Relaxed point defects in CuCdAlTe3 (Cm)

Each is one defect in a periodic cell, named by the atoms that it adds and removes. Nearby atoms may have rearranged, and its site needn't be the most stable one. Unless it was free, the lattice is the bulk crystal's, which may come from another functional.

Cd in place of one Te atom (Al8Cd9Cu8Te23, charge +2), relaxed in r2SCAN+rVV10:
48
Lattice="2.6519 8.6835 -5.6156 2.6519 -8.6835 -5.6156 -11.799 0 -5.6025" pbc="T T T"
Cu -6.477 0.001 -16.735
Cd -3.372 -0.004 -15.014
Te -3.28 -2.227 -13.397
Te -3.28 2.222 -13.4
Al -5.911 -2.208 -13.247
Al -5.91 2.206 -13.246
Te -6.685 -4.355 -11.856
Te -6.667 -0.001 -11.91
Te -6.683 4.354 -11.857
Cu -1.904 -2.159 -11.219
Cu -9.144 -0.001 -11.217
Cu -1.91 2.155 -11.22
Te -9.666 -6.492 -9.969
Te -9.642 -2.175 -9.994
Te -2.435 -0.002 -9.986
Te -9.641 2.174 -9.994
Te -9.665 6.492 -9.971
Te -2.454 -4.315 -9.941
Te -2.454 4.311 -9.942
Cd -5.204 -4.327 -9.463
Cd 2.037 -2.139 -9.493
Cd -5.172 -0.001 -9.533
Cd 2.036 2.135 -9.492
Cd -5.204 4.324 -9.461
Te 1.321 -4.306 -7.84
Te -5.921 -2.113 -7.818
Te 1.326 -0.002 -7.822
Te -5.921 2.11 -7.816
Te 1.323 4.303 -7.839
Al -8.531 -2.224 -7.669
Al -1.263 0 -7.688
Al -8.53 2.222 -7.668
Al -1.261 -4.37 -7.642
Al -1.259 4.366 -7.644
Te -9.342 -0.001 -6.428
Te -2.096 -6.546 -6.332
Te -2.091 6.541 -6.334
Te -1.978 -2.149 -6.222
Te -1.979 2.148 -6.222
Cu -4.438 -2.499 -5.843
Cu -4.439 2.491 -5.838
Cu 2.624 -4.342 -5.629
Cu 2.626 4.341 -5.628
Cd -4.51 -0.008 -4.762
Cd -0.545 -2.163 -3.736
Cd -0.543 2.163 -3.74
Al -3.906 -0.001 -2.1
Te -1.318 0.002 -2.136

Cd in place of one Te atom (Al8Cd9Cu8Te23, charge -4), relaxed in r2SCAN+rVV10:
48
Lattice="2.6519 8.6835 -5.6156 2.6519 -8.6835 -5.6156 -11.799 0 -5.6025" pbc="T T T"
Al -5.84 -2.014 -13.358
Al -5.844 2.017 -13.359
Cd -6.878 0 -12.252
Te -6.614 -4.211 -11.915
Te -6.61 4.214 -11.912
Te 0.55 -2.122 -11.801
Te 0.549 2.124 -11.801
Cu -2.038 -2.025 -11.211
Cu -2.038 2.029 -11.219
Cu -8.728 0.005 -10.514
Te -9.575 -6.413 -10.155
Te -9.574 6.415 -10.153
Te -3.129 0.005 -10.078
Te -2.389 -4.3 -9.966
Te -2.386 4.3 -9.966
Te -9.714 -2.23 -9.817
Te -9.716 2.237 -9.816
Cd -6.102 0.003 -9.698
Cd -5.162 -4.187 -9.498
Cd -5.158 4.192 -9.494
Cd 2.197 -1.993 -9.388
Cd 2.196 1.995 -9.387
Al -0.946 -0.005 -8.44
Te -5.845 -6.413 -7.935
Te 1.253 -4.248 -7.88
Te 1.257 4.255 -7.881
Te -5.841 6.42 -7.932
Te -5.929 -2.148 -7.711
Te -5.931 2.153 -7.71
Al -1.354 -4.318 -7.579
Al -1.351 4.32 -7.578
Al -8.521 -2.261 -7.505
Al -8.523 2.263 -7.506
Te 1.999 0 -7.44
Te -2.016 -2.083 -6.378
Te -2.014 2.085 -6.38
Te -9.266 0.001 -6.249
Cu 2.685 -4.217 -5.737
Cu 2.689 4.22 -5.738
Cu -4.467 -2.201 -5.574
Cu -4.466 2.202 -5.576
Te -5.029 0.001 -4.349
Cd -0.698 -2.236 -3.902
Cd -0.702 2.242 -3.901
Cd -7.797 0.003 -3.804
Te -1.357 0.002 -2.274
Al -3.954 0.001 -1.998
Cu 0.007 0 -0.063

Cd in place of one Te atom (Al8Cd9Cu8Te23, charge -3, atomic moments summing to 0.4 μB), relaxed in r2SCAN+rVV10:
48
Lattice="2.6519 8.6835 -5.6156 2.6519 -8.6835 -5.6156 -11.799 0 -5.6025" pbc="T T T"
Te -3.229 -2.237 -13.51
Te -3.235 2.237 -13.509
Al -5.896 -2.055 -13.35
Al -5.905 2.056 -13.352
Cd -6.857 -0.002 -12.253
Te -6.601 -4.266 -11.913
Te -6.601 4.269 -11.915
Cu -1.997 -2.046 -11.224
Cu -1.996 2.047 -11.228
Cu -8.75 0.007 -10.559
Te -9.599 -6.425 -10.161
Te -9.598 6.429 -10.157
Te -2.393 -4.3 -9.985
Te -2.88 0.002 -9.966
Te -2.392 4.299 -9.985
Te -9.663 -2.239 -9.866
Te -9.665 2.247 -9.864
Cd -6.09 0.002 -9.687
Cd -5.164 -4.253 -9.479
Cd -5.161 4.252 -9.483
Cd 2.177 -2.007 -9.434
Cd 2.176 2.011 -9.435
Al -1.127 0.002 -7.985
Te 1.279 -4.248 -7.9
Te 1.284 4.255 -7.902
Te -5.892 -2.155 -7.742
Te -5.894 2.16 -7.744
Al -1.318 -4.333 -7.628
Al -1.314 4.338 -7.629
Al -8.487 -2.237 -7.538
Te 1.655 0.002 -7.534
Al -8.488 2.24 -7.537
Te -2.023 -2.115 -6.331
Te -9.257 0.001 -6.268
Te -2.017 2.122 -6.33
Te -2.091 -6.548 -6.232
Te -2.089 6.549 -6.23
Cu 2.699 -4.251 -5.758
Cu 2.7 4.258 -5.758
Cu -4.503 -2.188 -5.573
Cu -4.5 2.192 -5.579
Te -5.064 0.003 -4.362
Cd -0.623 -2.222 -3.868
Cd -0.626 2.226 -3.862
Cd -7.83 0.002 -3.798
Te -1.347 0 -2.274
Al -3.949 0.001 -2.035
Cu 0.018 -0.001 -0.068

Cd in place of one Al atom (Al7Cd9Cu8Te24, charge -1), loosely relaxed in r2SCAN+rVV10:
48
Lattice="2.6519 8.6835 -5.6156 2.6519 -8.6835 -5.6156 -11.799 0 -5.6025" pbc="T T T"
Te -3.266 -2.152 -13.415
Te -3.266 2.149 -13.416
Al -5.865 -2.174 -13.277
Al -5.865 2.169 -13.278
Te -6.642 -4.368 -11.92
Te -6.65 -0.002 -11.891
Te -6.641 4.363 -11.921
Cu -9.13 -4.373 -11.236
Cu -1.947 -2.21 -11.188
Cu -1.951 2.208 -11.19
Cu -9.129 4.369 -11.238
Te -9.665 -6.525 -9.975
Te -2.456 -4.384 -9.969
Te -9.64 -2.192 -10.02
Te -2.423 -0.002 -9.993
Te -9.638 2.187 -10.02
Te -2.458 4.38 -9.968
Te -9.663 6.52 -9.975
Cd -5.194 -4.398 -9.475
Cd 2.031 -2.217 -9.462
Cd -5.163 -0.002 -9.465
Cd 2.03 2.209 -9.46
Cd -5.195 4.396 -9.475
Te -5.909 -2.202 -7.884
Te 1.319 -0.005 -7.855
Te -5.908 2.198 -7.884
Te 1.304 -4.372 -7.817
Te 1.303 4.366 -7.817
Al -8.507 -2.161 -7.697
Al -1.287 -0.002 -7.665
Al -8.506 2.156 -7.696
Al -1.31 -4.337 -7.636
Al -1.31 4.331 -7.637
Te -2.068 -2.152 -6.282
Te -9.262 -0.002 -6.291
Te -2.066 2.147 -6.282
Te -2.119 -6.386 -6.206
Te -2.117 6.38 -6.208
Cu -4.578 -2.181 -5.676
Cu -4.578 2.177 -5.675
Cu -11.743 -0.002 -5.585
Cu 2.647 -0.002 -5.636
Te -5.148 -0.003 -4.526
Cd -0.582 -2.156 -3.85
Cd -7.801 -0.003 -3.848
Cd -0.581 2.148 -3.849
Te -1.17 -0.005 -2.218
Cd -3.94 -0.002 -2.057

Al in place of one Te atom (Al9Cd8Cu8Te23, charge +3), loosely relaxed in r2SCAN+rVV10:
48
Lattice="2.6519 8.6835 -5.6156 2.6519 -8.6835 -5.6156 -11.799 0 -5.6025" pbc="T T T"
Cu -6.014 -0.002 -16.325
Te -3.26 -2.17 -13.547
Te -3.257 2.166 -13.547
Al -5.835 -2.129 -13.309
Al -5.833 2.122 -13.314
Al 1.318 -0.006 -13.08
Te -6.631 -4.309 -11.965
Te -6.626 4.302 -11.968
Te -6.634 -0.003 -11.95
Al 3.552 -0.023 -11.593
Cu -2.045 -2.184 -11.283
Cu -2.034 2.187 -11.286
Te -2.49 -4.366 -10.079
Te -2.467 0.003 -10.074
Te -2.485 4.365 -10.08
Te -9.556 -2.143 -10.031
Te -9.551 2.135 -10.029
Cd -5.208 -4.292 -9.491
Cd 1.882 -2.244 -9.46
Cd -5.186 -0.001 -9.492
Cd 1.882 2.251 -9.468
Cd -5.203 4.287 -9.491
Te 1.263 -4.472 -7.851
Te 1.325 0.006 -7.89
Te 1.261 4.473 -7.85
Al -1.368 -4.347 -7.774
Te -5.877 -2.145 -7.836
Al -1.294 0.001 -7.778
Te -5.876 2.142 -7.832
Al -1.371 4.345 -7.771
Al -8.46 -2.217 -7.676
Al -8.459 2.212 -7.673
Te -2.109 -2.158 -6.395
Te -2.111 2.158 -6.392
Te -2.191 -6.444 -6.297
Te -9.121 -0.004 -6.295
Te -2.198 6.436 -6.287
Cu 2.695 -4.292 -5.73
Cu 2.687 -0.005 -5.724
Cu 2.7 4.279 -5.737
Cu -4.567 -2.15 -5.628
Cu -4.568 2.147 -5.621
Te 2.059 -6.439 -4.459
Te 2.063 6.426 -4.462
Te -4.842 -0.004 -4.304
Cd -0.442 -2.535 -4.22
Cd -0.435 2.546 -4.226
Cd -7.61 -0.003 -3.827

Al in place of one Te atom (Al9Cd8Cu8Te23, charge -3), loosely relaxed in r2SCAN+rVV10:
48
Lattice="2.6519 8.6835 -5.6156 2.6519 -8.6835 -5.6156 -11.799 0 -5.6025" pbc="T T T"
Te -3.237 -2.213 -13.504
Te -3.237 2.217 -13.505
Al -5.891 -1.874 -13.232
Al -5.892 1.877 -13.234
Al -6.985 0.002 -11.995
Te -6.583 -4.255 -11.941
Te -6.58 4.258 -11.94
Cu -9.066 -4.285 -11.294
Cu -1.937 -2.103 -11.269
Cu -1.934 2.109 -11.272
Cu -9.062 4.289 -11.294
Cu -9.091 0.002 -10.991
Te -9.561 -6.456 -10.065
Te -9.56 6.458 -10.063
Te -2.419 -4.31 -9.997
Te -2.649 0.006 -10.005
Te -2.418 4.313 -9.996
Te -9.671 -2.208 -9.902
Cd -5.562 0.002 -9.886
Te -9.674 2.213 -9.903
Cd -5.206 -4.258 -9.478
Cd 2.189 -2.085 -9.452
Cd -5.203 4.263 -9.477
Cd 2.19 2.086 -9.448
Al -1.169 0.002 -7.893
Te 1.301 -4.27 -7.849
Te -5.889 -2.095 -7.813
Te -5.89 2.098 -7.814
Te 1.303 4.272 -7.848
Al -1.303 -4.319 -7.659
Te 1.485 0 -7.679
Al -1.301 4.322 -7.658
Al -8.479 -2.222 -7.584
Al -8.481 2.226 -7.585
Te -2.046 -6.522 -6.251
Te -2.036 -2.128 -6.317
Te -9.265 0.002 -6.274
Te -2.036 2.131 -6.317
Te -2.05 6.526 -6.254
Cu -4.537 -2.19 -5.618
Cu -4.538 2.192 -5.619
Te -5.052 0.001 -4.375
Cd -0.616 -2.226 -3.849
Cd -7.813 0.002 -3.811
Cd -0.618 2.228 -3.848
Te -1.331 0.001 -2.255
Al -3.931 0.002 -2.047
Cu 0.012 0 -0.027

Al in place of one Te atom (Al9Cd8Cu8Te23, charge -2, atomic moments summing to 0.4 μB), loosely relaxed in r2SCAN+rVV10:
48
Lattice="2.6519 8.6835 -5.6156 2.6519 -8.6835 -5.6156 -11.799 0 -5.6025" pbc="T T T"
Te -3.332 -2.18 -13.468
Te -3.328 2.184 -13.468
Al -6.008 -1.974 -13.219
Al -6.005 1.976 -13.221
Te -6.59 -4.335 -11.929
Al -6.838 0.002 -11.881
Te -6.587 4.337 -11.929
Cu -9.075 -4.333 -11.316
Cu -1.954 -2.127 -11.277
Cu -1.949 2.132 -11.278
Cu -9.071 4.335 -11.313
Cu -9.168 0 -11.076
Te -9.606 -6.473 -10.063
Te -9.606 6.475 -10.062
Te -2.434 -4.315 -9.997
Te -9.589 -2.219 -9.957
Te -2.543 0.004 -9.987
Te -9.586 2.22 -9.957
Te -2.434 4.318 -9.995
Cd -5.456 0.002 -9.733
Cd 2.133 -2.118 -9.504
Cd 2.134 2.123 -9.499
Cd -5.212 -4.322 -9.448
Cd -5.212 4.325 -9.446
Te 1.326 -4.3 -7.879
Te 1.326 4.307 -7.875
Te -5.843 -2.134 -7.79
Al -1.233 0.002 -7.775
Te 1.397 0.001 -7.779
Te -5.844 2.136 -7.79
Al -1.281 -4.335 -7.683
Al -1.282 4.339 -7.681
Al -8.435 -2.188 -7.611
Al -8.435 2.191 -7.61
Te -2.073 -6.517 -6.29
Te -2.017 -2.153 -6.295
Te -9.257 0.001 -6.288
Te -2.018 2.155 -6.295
Te -2.077 6.523 -6.291
Cu -4.519 -2.186 -5.587
Cu -11.776 0.001 -5.637
Cu -4.519 2.188 -5.588
Te -5.075 0.001 -4.377
Cd -0.545 -2.191 -3.864
Cd -0.542 2.196 -3.863
Cd -7.837 0.002 -3.796
Te -1.315 0.003 -2.258
Al -3.926 0.002 -2.066

Al in place of one Cu atom (Al9Cd8Cu7Te24, charge +2), loosely relaxed in r2SCAN+rVV10:
48
Lattice="2.6519 8.6835 -5.6156 2.6519 -8.6835 -5.6156 -11.799 0 -5.6025" pbc="T T T"
Te -3.23 2.197 -13.451
Te -3.227 -2.202 -13.447
Al -5.802 -2.137 -13.235
Al -5.804 2.134 -13.236
Te -6.635 -4.307 -11.901
Te -6.646 -0.001 -11.886
Te -6.635 4.304 -11.901
Cu -1.921 -2.168 -11.221
Cu -9.137 -0.001 -11.223
Cu -1.924 2.164 -11.226
Te -9.687 -6.451 -9.971
Te -2.435 -4.34 -10.004
Te -9.652 -2.176 -10.002
Te -2.431 -0.001 -10.001
Te -9.649 2.173 -10.001
Te -2.434 4.334 -10.005
Te -9.684 6.449 -9.971
Cd -5.16 -4.3 -9.455
Cd 1.939 -2.148 -9.472
Cd 1.937 2.143 -9.472
Cd -5.159 4.296 -9.456
Cd -5.158 -0.002 -9.449
Te 1.304 -4.34 -7.846
Te -5.912 -2.154 -7.806
Te 1.316 -0.003 -7.809
Te -5.91 2.151 -7.805
Te 1.305 4.337 -7.847
Al -1.309 -4.326 -7.685
Al -8.5 -2.255 -7.697
Al -1.303 -0.002 -7.676
Al -8.498 2.253 -7.695
Al -1.308 4.321 -7.684
Te -2.093 -6.499 -6.301
Te -2.093 -2.167 -6.296
Te -9.231 -0.002 -6.272
Te -2.09 2.162 -6.293
Te -2.092 6.494 -6.301
Cu 2.675 -4.309 -5.687
Cu 2.675 4.307 -5.687
Cu -4.573 -2.18 -5.606
Cu -4.57 2.174 -5.606
Te -5.059 -0.003 -4.384
Cd -0.587 -2.26 -3.919
Cd -0.583 2.255 -3.914
Cd -7.771 -0.004 -3.752
Te -1.363 -0.002 -2.298
Al -4.021 -0.002 -2.02
Al -0.016 -0.001 -0.03

Al in place of one Cu atom (Al9Cd8Cu7Te24, charge +1, atomic moments summing to 0.4 μB), relaxed in r2SCAN+rVV10:
48
Lattice="2.6519 8.6835 -5.6156 2.6519 -8.6835 -5.6156 -11.799 0 -5.6025" pbc="T T T"
Al -6.352 -0.019 -16.486
Te -3.286 -2.161 -13.484
Te -3.285 2.168 -13.481
Al -5.876 -2.178 -13.279
Al -5.874 2.179 -13.272
Te -6.628 -4.37 -11.917
Te -6.64 -0.001 -11.924
Te -6.628 4.371 -11.908
Cu -1.974 -2.158 -11.257
Cu -9.122 -0.006 -11.261
Cu -1.976 2.152 -11.254
Te -2.42 -4.338 -10.014
Te -9.628 -2.165 -10.026
Te -2.443 -0.003 -9.995
Te -9.629 2.156 -10.029
Te -2.404 4.337 -10.013
Cd -5.153 -4.355 -9.487
Cd 1.802 -2.2 -9.469
Cd -5.183 0.002 -9.466
Cd 1.828 2.182 -9.479
Cd -5.134 4.369 -9.488
Te 1.265 -4.385 -7.826
Te -5.838 -2.192 -7.838
Te 1.298 -0.003 -7.831
Al -8.41 2.226 -7.755
Te -5.824 2.204 -7.847
Te 1.279 4.369 -7.837
Al -1.335 -4.343 -7.667
Al -8.425 -2.215 -7.743
Al -1.309 -0.001 -7.668
Al -1.32 4.331 -7.665
Te -9.115 0.014 -6.407
Te -2.143 -6.526 -6.332
Te -2.047 -2.161 -6.26
Te -2.044 2.157 -6.253
Te -2.14 6.514 -6.337
Cu 2.684 -4.305 -5.699
Cu 2.683 4.296 -5.699
Cu -4.534 -2.169 -5.611
Cu -4.534 2.172 -5.612
Te -5.034 0.001 -4.376
Te 1.956 -6.332 -4.322
Te 1.928 6.309 -4.312
Cd -0.552 -2.184 -3.842
Cd -7.796 0.005 -3.85
Cd -0.549 2.172 -3.831
Te -1.258 -0.01 -2.094
Al -3.922 -0.004 -2.032

Cd in place of one Cu atom (Al16Cd17Cu15Te48, charge +1), relaxed in r2SCAN+rVV10:
96
Lattice="5.3039 8.6835 -11.2311 -5.3039 8.6835 11.2311 11.799 8.6835 5.6025" pbc="T T T"
Te 8.533 10.874 -7.834
Al 5.947 10.873 -7.605
Te 5.141 8.684 -6.29
Te 5.152 13.042 -6.268
Te 12.36 15.191 -6.321
Te 2.125 6.509 -4.393
Te 2.126 10.855 -4.393
Te 9.365 13.025 -4.405
Cd 6.62 8.684 -3.836
Cd 6.635 13.019 -3.836
Cd 13.718 15.18 -3.834
Te 5.873 6.514 -2.228
Te 5.873 10.853 -2.228
Te 13.086 13.001 -2.212
Te 5.904 15.19 -2.224
Te 13.099 17.367 -2.218
Al 3.275 6.529 -2.077
Al 3.275 10.839 -2.077
Al 10.484 13.026 -2.076
Al 3.313 15.135 -2.096
Al 10.489 17.367 -2.07
Te 2.51 4.359 -0.688
Te 2.488 8.684 -0.696
Te 9.697 10.858 -0.709
Te 2.512 13.009 -0.687
Te 9.72 15.197 -0.694
Te 2.684 17.367 -0.706
Te 9.72 19.539 -0.695
Cu 7.204 6.509 -0.014
Cu 7.204 10.852 -0.014
Cu 14.446 13.024 -0.015
Cu 7.226 15.195 -0.004
Cu 14.441 17.365 -0.01
Te -0.534 6.543 1.24
Te 6.659 8.681 1.2
Te -0.534 10.825 1.24
Te 6.704 13.024 1.216
Te 6.728 17.367 1.226
Te -0.594 2.374 1.338
Te -0.594 14.995 1.336
Cd 11.198 10.952 1.694
Cd 3.966 4.363 1.769
Cd 3.923 8.685 1.76
Cd 3.968 13.006 1.769
Cd 11.184 15.211 1.751
Cd 11.184 19.524 1.751
Cd 4.019 17.368 1.851
Te 10.358 8.684 3.172
Te 3.219 6.518 3.394
Te 3.218 10.852 3.394
Te 10.445 13.041 3.381
Te 3.228 15.178 3.397
Te 10.462 17.368 3.387
Te 10.446 21.694 3.381
Al 7.763 8.684 3.526
Al 7.841 13.038 3.536
Al 7.865 17.367 3.55
Al 7.842 21.696 3.538
Al 0.622 6.519 3.557
Al 0.622 10.85 3.557
Al 0.643 15.179 3.625
Te -0.152 8.685 4.941
Te 7.056 10.861 4.91
Te 7.07 15.2 4.922
Te 7.07 19.535 4.923
Te -0.152 13.01 4.963
Cu 4.561 6.513 5.601
Cd 11.738 8.685 5.621
Cu 4.561 10.849 5.601
Cu 11.813 13.113 5.557
Cu 4.574 15.197 5.607
Cu 11.799 17.367 5.588
Cu 4.574 19.536 5.607
Cu 11.815 21.622 5.558
Te -3.165 6.514 6.837
Te 4.058 8.681 6.834
Te -3.165 10.85 6.837
Te 4.062 13.023 6.824
Te 4.05 17.366 6.831
Cd 1.316 8.685 7.384
Cd 8.414 10.872 7.398
Cd 1.332 13.033 7.394
Cd 8.518 15.206 7.376
Cd 8.518 19.53 7.376
Te 0.601 10.862 9.008
Te 7.782 13.051 9.019
Te 7.79 17.368 9.01
Al -1.991 10.917 9.136
Al 5.18 13.026 9.153
Al 5.19 17.368 9.155
Te 4.393 15.194 10.521
Cu 1.923 10.856 11.228
Cu 9.142 13.022 11.216
Cu 9.147 17.365 11.208
Te 1.398 13.025 12.45
Cd 5.893 15.099 12.925

Al in place of one Cd atom (Al17Cd15Cu16Te48, charge +1), relaxed in r2SCAN+rVV10:
96
Lattice="5.3039 8.6835 -11.2311 -5.3039 8.6835 11.2311 11.799 8.6835 5.6025" pbc="T T T"
Te 8.572 10.77 -7.951
Al 5.909 10.825 -7.707
Te 5.151 8.683 -6.297
Te 5.181 13.006 -6.32
Te 12.385 15.199 -6.307
Cu 2.669 13.032 -5.61
Te 2.133 6.509 -4.394
Te 2.133 10.855 -4.394
Te 9.359 13.005 -4.429
Cd 6.622 13.01 -3.851
Cd 6.618 8.682 -3.832
Cd 13.83 15.192 -3.846
Te 5.878 6.511 -2.218
Te 5.877 10.853 -2.218
Te 13.097 13.028 -2.21
Te 5.893 15.194 -2.239
Te 13.099 17.366 -2.229
Al 3.275 6.528 -2.073
Al 3.275 10.838 -2.073
Al 10.488 13.018 -2.086
Al 10.495 17.366 -2.077
Al 3.305 15.156 -2.046
Te 2.491 4.358 -0.686
Te 2.486 8.683 -0.683
Te 9.723 10.849 -0.7
Te 2.491 13.007 -0.685
Te 9.695 15.204 -0.697
Te 9.694 19.529 -0.697
Te 2.589 17.366 -0.561
Cu 7.227 6.516 -0.011
Cu 7.226 10.848 -0.011
Cu 7.186 15.216 -0.006
Cu 0.043 17.366 0.007
Cu 14.442 17.366 -0.019
Cu 7.186 19.513 -0.007
Te -0.528 2.17 1.211
Te -0.528 6.515 1.213
Te 6.723 8.682 1.234
Te -0.529 10.848 1.214
Te 6.731 13.026 1.217
Te -0.527 15.193 1.21
Te 6.536 17.364 1.265
Cd 3.994 4.378 1.725
Cd 11.191 10.855 1.747
Cd 3.994 12.987 1.726
Cd 11.188 15.187 1.741
Cd 11.188 19.546 1.74
Cd 3.973 8.683 1.763
Al 3.933 17.366 1.794
Te 3.268 15.28 3.279
Te 10.414 17.367 3.34
Te 3.234 6.499 3.385
Te 10.5 8.683 3.389
Te 3.234 10.867 3.384
Te 10.463 13.023 3.375
Te 10.463 21.71 3.374
Al 0.628 6.511 3.53
Al 0.628 10.854 3.53
Al 7.865 13.014 3.546
Al 0.605 15.224 3.524
Al 7.864 21.719 3.545
Al 7.885 8.683 3.553
Al 7.822 17.367 3.582
Te -0.147 8.683 4.914
Te 7.081 10.85 4.924
Te -0.123 13.043 4.911
Te 7.078 15.184 4.93
Te 7.08 19.55 4.93
Cu 4.577 6.508 5.598
Cu -2.646 8.682 5.611
Cu 4.577 10.857 5.599
Cu -2.635 13.016 5.62
Cu 11.79 13.028 5.593
Cu 4.568 15.217 5.55
Cu 11.771 17.365 5.566
Cu 4.569 19.519 5.551
Cu 11.789 21.701 5.593
Te 4.064 8.682 6.822
Te 4.056 13.045 6.801
Te 4.05 17.367 6.82
Te -3.154 6.525 6.87
Te -3.153 10.84 6.87
Cd 1.321 8.682 7.358
Cd 8.525 10.857 7.385
Cd 1.319 13.039 7.379
Cd 8.535 15.188 7.394
Cd 8.534 19.545 7.395
Te 0.59 10.855 8.991
Te 7.793 13.022 9.022
Te 7.803 17.366 9.006
Al 5.184 13.031 9.145
Al 5.2 17.367 9.147
Al -1.998 10.893 9.185
Te 4.419 15.2 10.531
Te 1.428 13.02 12.448
Cd 5.886 15.195 12.978

Cu in place of one Cd atom (Al16Cd15Cu17Te48, charge -1), relaxed in r2SCAN+rVV10:
96
Lattice="5.3039 8.6835 -11.2311 -5.3039 8.6835 11.2311 11.799 8.6835 5.6025" pbc="T T T"
Te 8.592 10.673 -7.966
Al 6.017 10.839 -7.704
Te 5.17 8.684 -6.316
Te 5.177 13.011 -6.322
Te 12.39 15.197 -6.306
Cu 2.665 8.683 -5.627
Te 2.139 6.512 -4.39
Te 2.139 10.854 -4.39
Te 9.361 13.003 -4.422
Cd 6.624 8.684 -3.865
Cd 6.616 13.037 -3.856
Cd 13.862 15.192 -3.851
Te 5.886 6.515 -2.23
Te 5.887 10.852 -2.23
Te 13.107 13.022 -2.222
Te 5.886 15.195 -2.222
Te 13.104 17.368 -2.232
Al 3.282 6.5 -2.063
Al 3.283 10.868 -2.063
Al 10.497 13.033 -2.089
Al 10.499 17.368 -2.073
Al 3.278 15.255 -2.012
Te 2.516 4.333 -0.678
Te 2.502 8.684 -0.692
Te 9.732 10.856 -0.698
Te 2.517 13.034 -0.678
Te 9.701 15.202 -0.697
Te 9.7 19.532 -0.695
Te 2.624 17.367 -0.512
Cu 0.008 4.335 -0.008
Cu 7.229 10.859 -0.01
Cu 0.009 13.032 -0.007
Cu 7.193 15.252 0.025
Cu 0.084 17.368 -0.012
Cu 7.191 19.481 0.029
Te -0.504 2.161 1.227
Te -0.516 6.511 1.222
Te 6.72 8.683 1.225
Te -0.516 10.855 1.222
Te 6.712 13.034 1.217
Te -0.503 15.206 1.227
Te 6.488 17.365 1.26
Cd 11.186 15.199 1.746
Cu 3.943 17.36 1.748
Cd 11.186 19.536 1.746
Cd 3.96 4.257 1.803
Cd 3.968 8.684 1.77
Cd 11.209 10.851 1.754
Cd 3.96 13.109 1.802
Te 3.287 15.371 3.27
Te 3.239 6.493 3.373
Te 10.488 8.684 3.393
Te 3.239 10.874 3.373
Te 10.462 13.025 3.377
Te 10.424 17.367 3.362
Te 10.462 21.709 3.378
Al 0.637 6.508 3.545
Al 7.88 8.684 3.545
Al 0.637 10.858 3.544
Al 7.855 13.031 3.535
Al 0.711 15.212 3.528
Al 7.801 17.367 3.47
Al 7.856 21.703 3.536
Te -0.139 8.684 4.924
Te 7.087 10.854 4.925
Te -0.126 13.039 4.909
Te 7.076 15.197 4.913
Te 7.075 19.537 4.912
Cu 4.547 15.207 5.523
Cu 4.545 19.526 5.518
Cu -2.632 4.349 5.616
Cu 4.575 6.506 5.595
Cu -2.645 8.684 5.614
Cu 4.575 10.861 5.595
Cu -2.632 13.019 5.615
Cu 11.787 17.366 5.577
Te 4.063 8.683 6.826
Te 4.057 13.045 6.811
Te 4.066 17.367 6.815
Te -3.145 6.519 6.868
Te -3.144 10.849 6.868
Cd 1.315 8.684 7.391
Cd 8.558 10.86 7.38
Cd 1.312 13.014 7.376
Cd 8.532 15.195 7.362
Cd 8.532 19.539 7.361
Te 0.583 10.856 9.011
Te 7.803 13.028 9.01
Te 7.809 17.367 9
Al 5.192 13.018 9.144
Al 5.202 17.367 9.141
Al -2.025 10.795 9.219
Te 4.427 15.196 10.533
Cu 1.923 15.192 11.22
Te 1.408 13.016 12.449
Cd 5.904 15.2 12.985

One Cu vacancy (Al16Cd16Cu15Te48, charge -1), relaxed in r2SCAN+rVV10:
95
Lattice="5.3039 8.6835 -11.2311 -5.3039 8.6835 11.2311 11.799 8.6835 5.6025" pbc="T T T"
Te 8.52 10.844 -7.847
Al 5.9 10.87 -7.731
Te 5.159 8.685 -6.313
Te 5.151 13.029 -6.298
Te 12.391 15.206 -6.299
Cu 9.867 10.852 -5.639
Te 2.132 6.515 -4.389
Te 2.132 10.851 -4.389
Te 9.361 13.024 -4.394
Cd 6.602 8.685 -3.868
Cd 6.613 13.025 -3.85
Cd 13.943 15.194 -3.87
Te 13.117 17.368 -2.251
Te 5.88 6.518 -2.224
Te 5.88 10.853 -2.224
Te 13.117 13.04 -2.243
Te 5.883 15.195 -2.229
Al 3.275 6.499 -2.063
Al 3.274 10.873 -2.062
Al 10.515 13.026 -2.072
Al 3.276 15.25 -2.053
Al 10.524 17.368 -2.075
Te 2.497 4.326 -0.69
Te 2.497 8.686 -0.69
Te 9.738 10.855 -0.684
Te 2.494 13.045 -0.689
Te 9.729 15.199 -0.691
Te 2.401 17.368 -0.713
Te 9.728 19.537 -0.692
Cu -0.011 4.278 0.031
Cu 7.229 10.856 -0.011
Cu 14.445 13.02 -0.018
Cu 7.221 15.2 -0.011
Cu 14.455 17.367 -0.031
Te -0.456 2.041 1.173
Te -0.511 6.495 1.221
Te 6.697 8.684 1.217
Te -0.511 10.872 1.22
Te 6.71 13.027 1.227
Te -0.458 15.328 1.174
Te 6.676 17.366 1.225
Cd 3.893 17.37 1.693
Cd 3.958 4.326 1.763
Cd 3.959 8.685 1.766
Cd 11.165 10.776 1.806
Cd 3.956 13.044 1.763
Cd 11.187 15.181 1.766
Cd 11.186 19.553 1.766
Te 3.228 6.509 3.388
Te 3.228 10.861 3.388
Te 10.461 13.013 3.39
Te 3.216 15.211 3.384
Te 10.446 17.367 3.379
Te 10.459 21.722 3.389
Al 7.894 8.684 3.519
Te 10.472 8.684 3.509
Al 0.596 15.184 3.501
Al 7.839 17.367 3.537
Al 0.622 6.512 3.55
Al 0.622 10.859 3.55
Al 7.859 13.012 3.552
Al 7.858 21.723 3.553
Te -0.154 8.686 4.93
Te 7.088 10.846 4.932
Te -0.153 13.024 4.933
Te 7.074 15.194 4.924
Te 7.074 19.541 4.924
Cu 4.581 6.513 5.602
Cu 4.582 10.857 5.601
Cu 4.564 15.198 5.591
Cu 11.79 17.367 5.602
Cu 11.782 21.774 5.633
Te 4.058 8.685 6.838
Te 4.057 13.028 6.837
Te 4.053 17.367 6.838
Te -3.185 6.511 6.851
Te -3.186 10.855 6.851
Cd 1.313 8.684 7.382
Cd 8.64 10.856 7.36
Cd 1.309 13.028 7.381
Cd 8.544 15.189 7.372
Cd 8.545 19.544 7.372
Te 0.579 10.858 9.001
Te 7.813 13.01 8.988
Te 7.805 17.367 8.99
Al -2.028 10.803 9.177
Al 5.211 13.026 9.159
Al 5.201 17.367 9.159
Te 4.434 15.196 10.547
Cu 1.916 10.849 11.22
Cu 9.142 13.028 11.213
Cu 1.926 15.196 11.221
Cu 9.138 17.366 11.217
Te 1.408 13.024 12.459
Cd 5.861 15.275 13.036
